Relaxed structures from a DFT study of these cases:
- a 2-atom Ru cluster on α-cristobalite SiO2(101) with 4.9 Si-CH3 per nm²
- a single Ru adatom on α-cristobalite SiO2(101) with 4.9 Si-CH3 per nm²
- a 3-atom Ru cluster on α-cristobalite SiO2(101) with 4.9 Si-CH3 per nm²
- a 4-atom Ru cluster on α-cristobalite SiO2(101) with 4.9 Si-CH3 per nm²
- a 5-atom Ru cluster on α-cristobalite SiO2(101) with 4.9 Si-CH3 per nm²
- a 6-atom Ru cluster on α-cristobalite SiO2(101) with 4.9 Si-CH3 per nm²

They can include metastable forms and reference structures, such as a clean host or a free molecule. Learned potentials proposed many of the starting structures, and made any amorphous part.

A slab (C8H32O56Ru3Si32, net moment 2 μB), relaxed in r2SCAN+rVV10 with the first 40 atoms held:
131
Lattice="12.8567 0 0 -2.0524 12.6918 0 0 0 27.8" pbc="T T F"
H 7.08 2.814 2
H 3.353 5.987 2
H -0.375 9.16 2
H 8.755 12.333 2
H 1.73 0.184 2.474
H 10.859 3.357 2.474
H 7.132 6.53 2.474
H 3.405 9.703 2.474
O 5.86 1.102 3.332
O 2.133 4.275 3.332
O 11.262 7.448 3.332
O 7.535 10.621 3.332
Si 6.589 2.542 3.355
Si 2.862 5.715 3.355
Si -0.866 8.888 3.355
Si 8.264 12.061 3.355
Si 2.254 0.294 3.843
O 9.266 0.518 3.774
Si 11.383 3.467 3.843
O 5.539 3.691 3.774
Si 7.656 6.64 3.843
O 1.812 6.864 3.774
Si 3.929 9.813 3.843
O 10.942 10.037 3.774
O 0 2.816 3.898
O 9.129 5.989 3.898
O 5.402 9.162 3.898
O 1.675 12.335 3.898
Si 5.232 0.017 4.345
O 2.383 1.84 4.29
Si 1.505 3.19 4.345
O 11.512 5.013 4.29
Si 10.634 6.363 4.345
O 7.785 8.186 4.29
Si 6.907 9.536 4.345
O 4.058 11.359 4.29
O 7.806 2.577 4.414
O 4.078 5.75 4.414
O 0.351 8.923 4.414
O 9.48 12.096 4.414
Si 9.102 1.721 4.842
Si 5.376 4.893 4.843
Si 1.646 8.065 4.844
Si 10.778 11.239 4.844
O 10.409 2.672 4.864
O 6.68 5.847 4.865
O 2.955 9.013 4.867
O -0.775 12.192 4.865
O 5.284 0.684 5.819
O 1.568 3.784 5.842
O 10.682 6.983 5.837
O 6.938 10.149 5.84
O 8.892 1.129 6.324
O 5.163 4.31 6.329
O 1.423 7.483 6.339
O 10.577 10.645 6.333
Si 4.734 0.409 7.31
Si 1.029 3.602 7.348
Si 10.151 6.769 7.343
Si 6.411 9.928 7.348
O 1.93 11.67 7.261
O 9.374 5.361 7.428
O 5.658 8.503 7.437
O 0.196 2.227 7.472
O 0.074 4.862 7.665
O 9.161 7.985 7.72
O 5.389 11.109 7.742
O 10.992 0.624 7.844
Si 9.531 1.312 7.795
O 3.696 1.561 7.762
O 7.283 3.808 7.826
Si 5.814 4.473 7.798
O 3.535 6.977 7.846
Si 2.091 7.685 7.791
Si -1.623 10.853 7.793
O -0.163 10.175 7.857
O 9.703 2.872 8.197
O 5.951 6.028 8.231
O 2.251 9.239 8.189
O -1.479 12.417 8.176
Si 1.342 10.59 8.322
O 5.938 0.43 8.393
Si 12.469 1.025 8.39
O 2.242 3.626 8.417
Si 8.766 4.191 8.374
O 11.373 6.809 8.405
Si 5.027 7.354 8.39
O 7.644 9.996 8.396
O 8.547 0.589 8.848
O 4.854 3.714 8.848
Si -0.188 5.943 8.843
Si 8.942 9.132 8.848
Si 5.207 12.289 8.848
Si 3.545 2.754 8.862
O 1.116 6.971 8.913
O 10.24 10.144 8.877
C 1.42 11.299 10.022
C 8.684 4.691 10.145
H 2.201 12.056 10.108
C 12.391 1.437 10.187
C 4.904 7.871 10.157
H 11.797 4.231 10.322
H 7.865 5.397 10.295
H 4.038 8.53 10.292
H 0.464 11.778 10.276
H 11.49 2.008 10.417
H 0.395 2.008 10.535
C -0.392 5.086 10.455
H 9.601 5.165 10.498
H 7.896 7.662 10.489
H 5.782 8.407 10.518
C 8.698 8.403 10.515
C 3.348 2.144 10.585
H 4.223 10.894 10.633
C 5.028 11.625 10.553
H 2.56 1.398 10.686
H 12.347 0.513 10.781
H 8.489 3.819 10.774
H 0.569 4.7 10.808
H 4.757 6.997 10.797
H 9.616 7.905 10.846
H 1.586 10.539 10.794
H 4.279 1.695 10.937
H 5.959 11.14 10.858
Ru 1.135 8.012 11.002
Ru -1.623 10.594 11.142
H -0.8 5.739 11.228
H 3.114 2.978 11.252
H 8.444 9.159 11.263
H 4.825 12.428 11.265
Ru -0.714 8.755 11.898

A slab (C8H32O56Ru3Si32, net moment 8 μB), relaxed in r2SCAN+rVV10 with the first 40 atoms held:
131
Lattice="12.8567 0 0 -2.0524 12.6918 0 0 0 27.8" pbc="T T F"
H 7.08 2.814 2
H 3.353 5.987 2
H -0.375 9.16 2
H 8.755 12.333 2
H 1.73 0.184 2.474
H 10.859 3.357 2.474
H 7.132 6.53 2.474
H 3.405 9.703 2.474
O 5.86 1.102 3.332
O 2.133 4.275 3.332
O 11.262 7.448 3.332
O 7.535 10.621 3.332
Si 6.589 2.542 3.355
Si 2.862 5.715 3.355
Si -0.866 8.888 3.355
Si 8.264 12.061 3.355
Si 2.254 0.294 3.843
O 9.266 0.518 3.774
Si 11.383 3.467 3.843
O 5.539 3.691 3.774
Si 7.656 6.64 3.843
O 1.812 6.864 3.774
Si 3.929 9.813 3.843
O 10.942 10.037 3.774
O 0 2.816 3.898
O 9.129 5.989 3.898
O 5.402 9.162 3.898
O 1.675 12.335 3.898
Si 5.232 0.017 4.345
O 2.383 1.84 4.29
Si 1.505 3.19 4.345
O 11.512 5.013 4.29
Si 10.634 6.363 4.345
O 7.785 8.186 4.29
Si 6.907 9.536 4.345
O 4.058 11.359 4.29
O 7.806 2.577 4.414
O 4.078 5.75 4.414
O 0.351 8.923 4.414
O 9.48 12.096 4.414
Si 9.102 1.72 4.843
Si 5.376 4.893 4.843
Si 1.648 8.067 4.846
Si 10.777 11.238 4.846
O 10.408 2.672 4.864
O 6.68 5.847 4.865
O 2.956 9.014 4.866
O -0.776 12.191 4.867
O 5.284 0.692 5.815
O 1.566 3.785 5.842
O 10.68 6.99 5.834
O 6.935 10.152 5.838
O 8.89 1.126 6.325
O 5.163 4.305 6.327
O 1.431 7.496 6.344
O 10.578 10.637 6.337
O 1.992 11.629 7.245
Si 4.757 0.387 7.308
Si 1.037 3.566 7.347
Si 10.152 6.729 7.333
O 0.235 2.171 7.45
O 9.396 5.309 7.382
Si 6.441 9.914 7.353
O 5.718 8.476 7.458
O 0.056 4.799 7.692
O 9.131 7.91 7.745
O 11.002 0.608 7.823
Si 9.54 1.292 7.793
O 3.699 1.51 7.791
O 7.289 3.787 7.813
Si 5.818 4.451 7.796
O 3.556 6.982 7.826
Si 2.101 7.672 7.8
O -0.126 10.184 7.838
Si -1.602 10.823 7.791
O 5.404 11.07 7.776
O 9.706 2.846 8.214
O 5.953 6 8.248
O -1.497 12.371 8.219
O 2.256 9.215 8.251
Si 1.376 10.588 8.335
O 5.973 0.426 8.376
Si 12.475 1.001 8.388
O 2.255 3.597 8.409
Si 8.772 4.17 8.356
O 11.373 6.773 8.393
Si 5.042 7.338 8.397
O 7.707 10.008 8.363
O 4.868 3.675 8.84
Si -0.182 5.915 8.842
Si 8.955 9.092 8.839
O 8.575 0.555 8.853
Si 3.553 2.725 8.868
O 1.122 6.932 8.891
O 10.324 10.015 8.879
Si 5.223 12.273 8.857
C 1.453 11.377 9.999
H 2.208 12.165 10.026
C 8.689 4.717 10.114
C 12.382 1.455 10.172
H 7.867 5.424 10.242
C 4.902 7.861 10.158
H 0.488 11.827 10.244
H 4.093 8.589 10.266
H 11.494 2.058 10.37
H 11.745 4.293 10.389
H 0.395 2.018 10.513
C -0.387 5.106 10.481
H 9.604 5.202 10.456
H 7.886 7.669 10.507
C 8.662 8.436 10.533
C 3.35 2.162 10.606
H 5.811 8.314 10.553
C 5.023 11.636 10.571
H 2.55 1.432 10.729
H 4.2 10.928 10.659
H 12.31 0.547 10.776
H 8.494 3.862 10.765
H 0.561 4.671 10.807
H 4.649 7.002 10.786
H 1.657 10.658 10.795
Ru -1.262 9.447 10.891
H 5.941 11.132 10.884
H 4.274 1.708 10.97
Ru 0.708 8.039 10.974
H 9.563 7.976 10.964
H 3.131 3.022 11.244
H 8.342 9.226 11.215
H -0.732 5.792 11.26
H 4.84 12.455 11.27
Ru -0.163 9.023 12.909

A slab (C8H32O56Ru3Si32, net moment 4 μB), relaxed in r2SCAN+rVV10 with the first 40 atoms held:
131
Lattice="12.8567 0 0 -2.0524 12.6918 0 0 0 27.8" pbc="T T F"
H 7.08 2.814 2
H 3.353 5.987 2
H -0.375 9.16 2
H 8.755 12.333 2
H 1.73 0.184 2.474
H 10.859 3.357 2.474
H 7.132 6.53 2.474
H 3.405 9.703 2.474
O 5.86 1.102 3.332
O 2.133 4.275 3.332
O 11.262 7.448 3.332
O 7.535 10.621 3.332
Si 6.589 2.542 3.355
Si 2.862 5.715 3.355
Si -0.866 8.888 3.355
Si 8.264 12.061 3.355
Si 2.254 0.294 3.843
O 9.266 0.518 3.774
Si 11.383 3.467 3.843
O 5.539 3.691 3.774
Si 7.656 6.64 3.843
O 1.812 6.864 3.774
Si 3.929 9.813 3.843
O 10.942 10.037 3.774
O 0 2.816 3.898
O 9.129 5.989 3.898
O 5.402 9.162 3.898
O 1.675 12.335 3.898
Si 5.232 0.017 4.345
O 2.383 1.84 4.29
Si 1.505 3.19 4.345
O 11.512 5.013 4.29
Si 10.634 6.363 4.345
O 7.785 8.186 4.29
Si 6.907 9.536 4.345
O 4.058 11.359 4.29
O 7.806 2.577 4.414
O 4.078 5.75 4.414
O 0.351 8.923 4.414
O 9.48 12.096 4.414
Si 9.104 1.72 4.845
Si 5.376 4.894 4.838
Si 1.647 8.065 4.849
Si 10.776 11.238 4.843
O 10.407 2.675 4.864
O 6.682 5.844 4.866
O 2.954 9.015 4.868
O -0.774 12.19 4.864
O 5.281 0.627 5.84
O 1.547 3.821 5.834
O 10.659 6.989 5.831
O 6.962 10.186 5.827
O 8.904 1.132 6.331
O 5.162 4.3 6.321
O 10.564 10.633 6.321
O 1.446 7.481 6.351
Si 4.755 0.338 7.338
O 0.266 2.091 7.325
Si 1.021 3.511 7.326
Si 10.189 6.738 7.35
O 5.726 8.44 7.293
Si 6.442 9.887 7.325
O 1.982 11.584 7.36
O 9.49 5.291 7.465
O 3.708 1.497 7.748
O 11.015 0.594 7.841
Si 9.55 1.271 7.805
O 7.318 3.796 7.774
Si 5.85 4.462 7.768
O -0.019 4.665 7.776
O 3.607 6.991 7.819
Si 2.126 7.62 7.809
O 9.143 7.876 7.796
O -0.171 10.115 7.811
Si -1.635 10.794 7.787
O 5.388 11.019 7.789
O 5.988 6.002 8.224
O -1.472 12.345 8.204
Si 12.513 0.98 8.343
O 9.7 2.818 8.259
O 11.485 6.845 8.322
Si 5.109 7.366 8.345
O 2.188 9.143 8.325
O 5.972 0.39 8.403
O 2.247 3.537 8.384
Si 8.785 4.156 8.386
O 7.657 9.925 8.394
Si 1.302 10.512 8.373
O 8.581 0.507 8.84
O 4.882 3.662 8.812
Si -0.185 5.874 8.839
Si 3.54 2.662 8.875
O 1.243 6.718 8.873
Si 8.964 9.084 8.871
O 10.264 10.054 8.852
Si 5.227 12.23 8.866
C 12.499 1.568 10.087
C 8.598 4.682 10.145
C 5.154 8.061 10.05
C 1.203 11.165 10.09
H 0.538 12.032 10.12
H 11.735 2.334 10.224
H 7.701 5.3 10.25
H 5.991 8.751 10.175
H 4.232 8.608 10.253
H 0.604 1.992 10.385
H 11.491 4.585 10.536
C -0.538 5.296 10.546
H 9.443 5.258 10.521
Ru 2.611 5.64 10.486
H 2.174 11.485 10.469
C 3.616 2.308 10.647
C 8.78 8.45 10.588
C 5.044 11.638 10.597
H 7.998 7.695 10.673
H 4.27 10.88 10.706
H 12.271 0.741 10.763
H 8.469 3.81 10.79
H 5.222 7.271 10.803
H 0.807 10.407 10.77
H 4.376 1.556 10.908
H 9.722 7.998 10.909
H 5.985 11.204 10.942
Ru 4.467 4.17 10.954
H 0.328 4.795 11.002
H 2.708 2.124 11.218
H -0.809 6.134 11.194
H 8.549 9.26 11.283
H 4.802 12.474 11.257
H 4.46 4.106 12.615
Ru 3.18 5.527 12.591

A slab (C8H32O56Ru3Si32, net moment 2 μB), relaxed in PBEsol with the first 40 atoms held:
131
Lattice="12.8567 0 0 -2.0524 12.6918 0 0 0 27.8" pbc="T T F"
H 7.08 2.814 2
H 3.353 5.987 2
H -0.375 9.16 2
H 8.755 12.333 2
H 1.73 0.184 2.474
H 10.859 3.357 2.474
H 7.132 6.53 2.474
H 3.405 9.703 2.474
O 5.86 1.102 3.332
O 2.133 4.275 3.332
O 11.262 7.448 3.332
O 7.535 10.621 3.332
Si 6.589 2.542 3.355
Si 2.862 5.715 3.355
Si -0.866 8.888 3.355
Si 8.264 12.061 3.355
Si 2.254 0.294 3.843
O 9.266 0.518 3.774
Si 11.383 3.467 3.843
O 5.539 3.691 3.774
Si 7.656 6.64 3.843
O 1.812 6.864 3.774
Si 3.929 9.813 3.843
O 10.942 10.037 3.774
O 0 2.816 3.898
O 9.129 5.989 3.898
O 5.402 9.162 3.898
O 1.675 12.335 3.898
Si 5.232 0.017 4.345
O 2.383 1.84 4.29
Si 1.505 3.19 4.345
O 11.512 5.013 4.29
Si 10.634 6.363 4.345
O 7.785 8.186 4.29
Si 6.907 9.536 4.345
O 4.058 11.359 4.29
O 7.806 2.577 4.414
O 4.078 5.75 4.414
O 0.351 8.923 4.414
O 9.48 12.096 4.414
Si 9.106 1.721 4.854
O 10.415 2.675 4.881
Si 5.379 4.893 4.855
O 6.687 5.849 4.882
Si 1.649 8.064 4.856
O 2.962 9.013 4.883
Si 10.78 11.236 4.86
O -0.77 12.193 4.881
O 5.289 0.678 5.831
O 1.565 3.779 5.855
O 10.686 6.971 5.851
O 6.931 10.145 5.851
O 8.894 1.139 6.348
O 5.166 4.323 6.354
O 1.419 7.481 6.358
O 10.581 10.645 6.363
Si 4.731 0.411 7.329
O 1.916 11.676 7.291
Si 1.026 3.619 7.371
Si 10.166 6.784 7.371
Si 6.411 9.943 7.371
O 0.163 2.259 7.513
O 9.36 5.389 7.493
O 5.662 8.515 7.497
O 0.081 4.896 7.685
O 9.189 8.03 7.726
Si 9.528 1.331 7.829
O 3.694 1.581 7.765
Si 5.815 4.487 7.833
Si 2.101 7.692 7.812
Si -1.603 10.877 7.824
O 5.386 11.133 7.758
O 10.985 0.623 7.897
O 7.284 3.808 7.869
O 3.545 6.966 7.855
O -0.154 10.168 7.887
O 9.717 2.893 8.238
O 2.283 9.25 8.201
O -1.454 12.452 8.171
O 5.967 6.041 8.289
O 5.925 0.446 8.433
Si 12.468 1.039 8.43
Si 8.762 4.205 8.437
O 11.385 6.835 8.445
Si 5.02 7.361 8.444
O 7.65 10.035 8.42
Si 1.353 10.592 8.377
O 2.237 3.636 8.452
O 8.536 0.62 8.893
Si 3.545 2.757 8.89
O 4.851 3.732 8.892
Si -0.176 5.959 8.892
Si 8.932 9.145 8.882
O 10.229 10.192 8.935
Si 5.202 12.302 8.884
O 1.143 6.977 8.957
C 1.458 11.281 10.082
C 12.423 1.4 10.244
C 8.678 4.672 10.22
C 4.85 7.854 10.219
H 2.201 12.09 10.161
H 3.985 8.536 10.328
H 11.746 4.277 10.402
H 7.886 5.419 10.378
H 0.455 11.655 10.39
H 11.55 2.015 10.511
C -0.379 5.096 10.505
H 7.806 7.682 10.48
C 8.648 8.392 10.534
H 0.472 1.91 10.603
C 3.354 2.133 10.613
H 9.623 5.096 10.592
H 5.735 8.364 10.625
C 5.036 11.639 10.595
H 2.569 1.368 10.702
H 4.21 10.92 10.688
H 12.333 0.44 10.793
H 8.434 3.786 10.827
H 0.581 4.655 10.816
H 4.657 6.96 10.834
H 1.686 10.476 10.812
H 9.553 7.857 10.87
Ru 11.138 10.573 10.94
H 5.971 11.136 10.886
H 4.299 1.686 10.958
Ru 1.183 7.96 11.022
H 3.111 2.966 11.292
H -0.705 5.79 11.298
H 8.428 9.155 11.298
H 4.86 12.457 11.311
Ru -0.622 8.89 11.516

A slab (C8H32O56Ru3Si32, net moment 2 μB), relaxed in rev-vdW-DF2 with the first 40 atoms held:
131
Lattice="12.8567 0 0 -2.0524 12.6918 0 0 0 27.8" pbc="T T F"
H 7.08 2.814 2
H 3.353 5.987 2
H -0.375 9.16 2
H 8.755 12.333 2
H 1.73 0.184 2.474
H 10.859 3.357 2.474
H 7.132 6.53 2.474
H 3.405 9.703 2.474
O 5.86 1.102 3.332
O 2.133 4.275 3.332
O 11.262 7.448 3.332
O 7.535 10.621 3.332
Si 6.589 2.542 3.355
Si 2.862 5.715 3.355
Si -0.866 8.888 3.355
Si 8.264 12.061 3.355
Si 2.254 0.294 3.843
O 9.266 0.518 3.774
Si 11.383 3.467 3.843
O 5.539 3.691 3.774
Si 7.656 6.64 3.843
O 1.812 6.864 3.774
Si 3.929 9.813 3.843
O 10.942 10.037 3.774
O 0 2.816 3.898
O 9.129 5.989 3.898
O 5.402 9.162 3.898
O 1.675 12.335 3.898
Si 5.232 0.017 4.345
O 2.383 1.84 4.29
Si 1.505 3.19 4.345
O 11.512 5.013 4.29
Si 10.634 6.363 4.345
O 7.785 8.186 4.29
Si 6.907 9.536 4.345
O 4.058 11.359 4.29
O 7.806 2.577 4.414
O 4.078 5.75 4.414
O 0.351 8.923 4.414
O 9.48 12.096 4.414
Si 9.103 1.717 4.859
O 10.417 2.673 4.891
Si 5.377 4.89 4.86
O 6.689 5.848 4.892
Si 1.647 8.061 4.865
O 2.963 9.013 4.892
Si 10.778 11.233 4.868
O -0.769 12.193 4.892
O 5.284 0.694 5.83
O 10.692 6.981 5.849
O 6.938 10.16 5.85
O 1.569 3.793 5.853
O 8.877 1.116 6.346
O 5.15 4.3 6.353
O 1.409 7.473 6.366
O 10.576 10.63 6.37
Si 4.719 0.412 7.326
O 1.923 11.659 7.268
Si 1.011 3.613 7.362
Si 10.15 6.783 7.363
Si 6.4 9.942 7.364
O 0.18 2.224 7.484
O 9.361 5.372 7.474
O 5.66 8.501 7.465
O 0.031 4.869 7.674
O 9.149 8.017 7.704
Si 9.533 1.303 7.821
O 3.664 1.567 7.778
O 7.286 3.77 7.843
Si 5.817 4.46 7.827
Si 2.094 7.666 7.826
Si -1.611 10.844 7.839
O 5.358 11.121 7.755
O 10.991 0.585 7.865
O 3.545 6.94 7.855
O -0.154 10.141 7.913
O 9.736 2.87 8.22
O 2.283 9.226 8.23
O -1.45 12.418 8.204
O 5.985 6.022 8.268
O 5.917 0.453 8.433
Si 12.47 1.016 8.417
Si 8.766 4.178 8.415
O 11.364 6.846 8.449
Si 5.031 7.342 8.424
O 7.633 10.035 8.429
Si 1.363 10.583 8.371
O 2.218 3.647 8.455
O 8.542 0.599 8.897
Si 3.525 2.758 8.897
O 4.849 3.717 8.895
Si -0.203 5.944 8.884
Si 8.915 9.128 8.876
Si 5.19 12.296 8.886
O 1.132 6.939 8.961
O 10.233 10.147 8.953
C 1.477 11.324 10.063
H 2.227 12.124 10.107
C 12.375 1.413 10.227
C 8.655 4.632 10.208
C 4.876 7.845 10.204
H 11.707 4.23 10.339
H 4.011 8.52 10.324
H 7.827 5.337 10.371
H 7.802 7.605 10.423
H 0.493 11.735 10.355
H 11.486 2.019 10.455
C -0.439 5.058 10.487
C 8.622 8.334 10.515
H 0.402 1.943 10.605
C 3.325 2.153 10.633
H 9.574 5.092 10.595
H 5.761 8.361 10.599
C 5.031 11.622 10.6
H 2.541 1.391 10.732
H 4.229 10.877 10.689
H 12.283 0.466 10.79
H 8.447 3.727 10.8
H 0.516 4.626 10.826
H 4.698 6.951 10.824
H 1.712 10.555 10.818
H 9.525 7.806 10.856
H 5.98 11.147 10.892
H 4.267 1.715 10.994
Ru 11.112 10.476 11.118
Ru 1.258 7.858 11.16
H 3.074 2.997 11.293
H -0.813 5.719 11.281
H 8.356 9.065 11.293
H 4.826 12.431 11.318
Ru -0.52 8.861 11.656

A slab (C8H32O56Ru3Si32, net moment 6 μB), relaxed in PBEsol with the first 40 atoms held:
131
Lattice="12.8567 0 0 -2.0524 12.6918 0 0 0 27.8" pbc="T T F"
H 7.08 2.814 2
H 3.353 5.987 2
H -0.375 9.16 2
H 8.755 12.333 2
H 1.73 0.184 2.474
H 10.859 3.357 2.474
H 7.132 6.53 2.474
H 3.405 9.703 2.474
O 5.86 1.102 3.332
O 2.133 4.275 3.332
O 11.262 7.448 3.332
O 7.535 10.621 3.332
Si 6.589 2.542 3.355
Si 2.862 5.715 3.355
Si -0.866 8.888 3.355
Si 8.264 12.061 3.355
Si 2.254 0.294 3.843
O 9.266 0.518 3.774
Si 11.383 3.467 3.843
O 5.539 3.691 3.774
Si 7.656 6.64 3.843
O 1.812 6.864 3.774
Si 3.929 9.813 3.843
O 10.942 10.037 3.774
O 0 2.816 3.898
O 9.129 5.989 3.898
O 5.402 9.162 3.898
O 1.675 12.335 3.898
Si 5.232 0.017 4.345
O 2.383 1.84 4.29
Si 1.505 3.19 4.345
O 11.512 5.013 4.29
Si 10.634 6.363 4.345
O 7.785 8.186 4.29
Si 6.907 9.536 4.345
O 4.058 11.359 4.29
O 7.806 2.577 4.414
O 4.078 5.75 4.414
O 0.351 8.923 4.414
O 9.48 12.096 4.414
Si 9.105 1.72 4.856
O 10.416 2.673 4.881
Si 5.379 4.891 4.855
O 6.686 5.849 4.882
Si 1.652 8.065 4.859
O 2.962 9.018 4.883
Si 10.78 11.239 4.851
O -0.769 12.194 4.884
O 5.287 0.665 5.838
O 6.936 10.15 5.848
O 1.578 3.768 5.857
O 10.645 6.992 5.852
O 5.167 4.296 6.345
O 10.569 10.633 6.341
O 8.891 1.137 6.351
O 1.449 7.497 6.369
Si 4.77 0.368 7.346
O 1.998 11.61 7.32
Si 1.055 3.549 7.372
O 9.408 5.249 7.374
Si 10.143 6.687 7.365
Si 6.448 9.892 7.37
O 0.255 2.147 7.486
O 5.722 8.449 7.457
O 0.073 4.793 7.703
O 11.015 0.586 7.84
Si 9.55 1.278 7.827
O 3.709 1.504 7.814
O 7.297 3.744 7.846
Si 5.832 4.433 7.819
Si 2.117 7.663 7.837
O -0.117 10.136 7.81
Si -1.589 10.796 7.792
O 5.398 11.04 7.811
O 3.57 6.955 7.881
O 9.092 7.817 7.878
O 9.719 2.823 8.302
O 5.989 5.982 8.277
O 2.282 9.203 8.313
O -1.478 12.341 8.258
O 5.983 0.416 8.427
Si 12.487 0.975 8.428
O 2.269 3.591 8.449
Si 8.776 4.153 8.402
O 11.38 6.73 8.419
Si 5.069 7.321 8.433
O 7.716 9.982 8.386
Si 1.357 10.556 8.386
O 8.596 0.519 8.893
Si 3.568 2.71 8.907
O 4.883 3.671 8.884
Si -0.165 5.885 8.889
O 1.135 6.926 8.939
Si 8.951 9.062 8.92
O 10.339 9.965 8.862
Si 5.233 12.244 8.902
C 8.684 4.772 10.14
C 1.308 11.269 10.082
C 12.383 1.415 10.215
H 7.837 5.471 10.227
C 5.001 7.841 10.201
H 0.453 11.959 10.155
H 4.267 8.651 10.335
H 2.226 11.827 10.32
H 11.593 2.161 10.384
H 11.645 4.399 10.53
C -0.305 5.024 10.512
H 9.597 5.302 10.454
H 0.469 1.823 10.609
C 3.378 2.135 10.648
H 0.571 4.368 10.644
H 5.977 8.197 10.565
C 5.038 11.63 10.629
C 8.725 8.64 10.706
H 4.202 10.924 10.736
H 12.133 0.513 10.797
H 2.56 1.413 10.774
H 8.508 3.94 10.839
H 4.69 6.993 10.831
H 8.336 7.618 10.829
Ru 11.101 8.818 10.758
H 1.145 10.482 10.847
H 5.96 11.118 10.946
H 4.308 1.654 10.988
Ru 0.53 8.017 10.96
H 7.985 9.337 11.141
H 3.185 2.997 11.306
H 4.869 12.47 11.32
H -0.359 5.726 11.368
H 9.56 8.724 11.605
Ru -0.705 8.374 12.784

A slab (C8H32O56Ru3Si32, net moment 6 μB), relaxed in rev-vdW-DF2 with the first 40 atoms held:
131
Lattice="12.8567 0 0 -2.0524 12.6918 0 0 0 27.8" pbc="T T F"
H 7.08 2.814 2
H 3.353 5.987 2
H -0.375 9.16 2
H 8.755 12.333 2
H 1.73 0.184 2.474
H 10.859 3.357 2.474
H 7.132 6.53 2.474
H 3.405 9.703 2.474
O 5.86 1.102 3.332
O 2.133 4.275 3.332
O 11.262 7.448 3.332
O 7.535 10.621 3.332
Si 6.589 2.542 3.355
Si 2.862 5.715 3.355
Si -0.866 8.888 3.355
Si 8.264 12.061 3.355
Si 2.254 0.294 3.843
O 9.266 0.518 3.774
Si 11.383 3.467 3.843
O 5.539 3.691 3.774
Si 7.656 6.64 3.843
O 1.812 6.864 3.774
Si 3.929 9.813 3.843
O 10.942 10.037 3.774
O 0 2.816 3.898
O 9.129 5.989 3.898
O 5.402 9.162 3.898
O 1.675 12.335 3.898
Si 5.232 0.017 4.345
O 2.383 1.84 4.29
Si 1.505 3.19 4.345
O 11.512 5.013 4.29
Si 10.634 6.363 4.345
O 7.785 8.186 4.29
Si 6.907 9.536 4.345
O 4.058 11.359 4.29
O 7.806 2.577 4.414
O 4.078 5.75 4.414
O 0.351 8.923 4.414
O 9.48 12.096 4.414
Si 9.103 1.716 4.861
O 10.416 2.673 4.891
Si 5.377 4.889 4.861
O 6.688 5.848 4.892
Si 1.648 8.063 4.863
O 2.964 9.014 4.893
Si 10.778 11.233 4.866
O -0.768 12.192 4.893
O 5.287 0.696 5.829
O 10.682 6.994 5.847
O 6.936 10.159 5.849
O 1.567 3.789 5.855
O 8.88 1.111 6.348
O 5.154 4.291 6.352
O 1.417 7.478 6.365
O 10.569 10.623 6.365
Si 4.749 0.389 7.329
O 1.989 11.619 7.266
Si 1.029 3.571 7.368
O 9.393 5.302 7.408
Si 10.15 6.732 7.356
Si 6.431 9.921 7.371
O 0.234 2.16 7.476
O 5.72 8.468 7.483
O 0.027 4.802 7.71
O 11.012 0.563 7.84
Si 9.551 1.274 7.82
O 3.673 1.515 7.806
O 7.299 3.742 7.832
Si 5.829 4.432 7.824
O 3.569 6.935 7.829
Si 2.113 7.649 7.822
O 9.109 7.915 7.764
Si -1.59 10.801 7.824
O 5.375 11.075 7.792
O -0.116 10.133 7.854
O 9.745 2.834 8.245
O 5.994 5.988 8.282
O 2.298 9.199 8.275
O -1.458 12.358 8.255
O 5.958 0.443 8.423
Si 12.484 0.98 8.424
O 2.245 3.62 8.45
Si 8.782 4.152 8.393
O 11.367 6.792 8.437
Si 5.05 7.317 8.427
O 7.697 10.035 8.398
Si 1.386 10.565 8.367
O 8.579 0.551 8.901
Si 3.541 2.725 8.908
O 4.873 3.672 8.89
Si -0.189 5.913 8.888
O 1.146 6.909 8.94
Si 8.939 9.093 8.877
O 10.325 10.012 8.936
Si 5.212 12.272 8.9
C 1.45 11.344 10.046
H 2.222 12.125 10.089
C 12.364 1.416 10.22
C 8.677 4.681 10.166
C 4.873 7.819 10.202
H 7.858 5.403 10.295
H 4.082 8.578 10.302
H 0.48 11.806 10.282
H 11.492 2.057 10.408
H 11.728 4.272 10.44
C -0.389 5.083 10.529
H 9.602 5.146 10.534
H 0.399 1.934 10.598
H 7.853 7.67 10.558
H 5.792 8.234 10.637
C 8.633 8.444 10.582
C 5.023 11.627 10.622
C 3.339 2.153 10.655
H 4.198 10.91 10.718
H 12.236 0.492 10.807
H 2.542 1.41 10.775
H 8.457 3.807 10.799
H 0.566 4.632 10.84
H 4.577 6.945 10.804
H 1.637 10.606 10.839
H 5.953 11.126 10.93
H 4.276 1.708 11.02
Ru 0.723 8.02 11.041
H 9.539 7.979 11.021
Ru -1.309 9.374 10.977
H 3.108 3.017 11.297
H -0.717 5.773 11.323
H 8.304 9.243 11.265
H 4.84 12.453 11.326
Ru -0.196 8.951 12.908
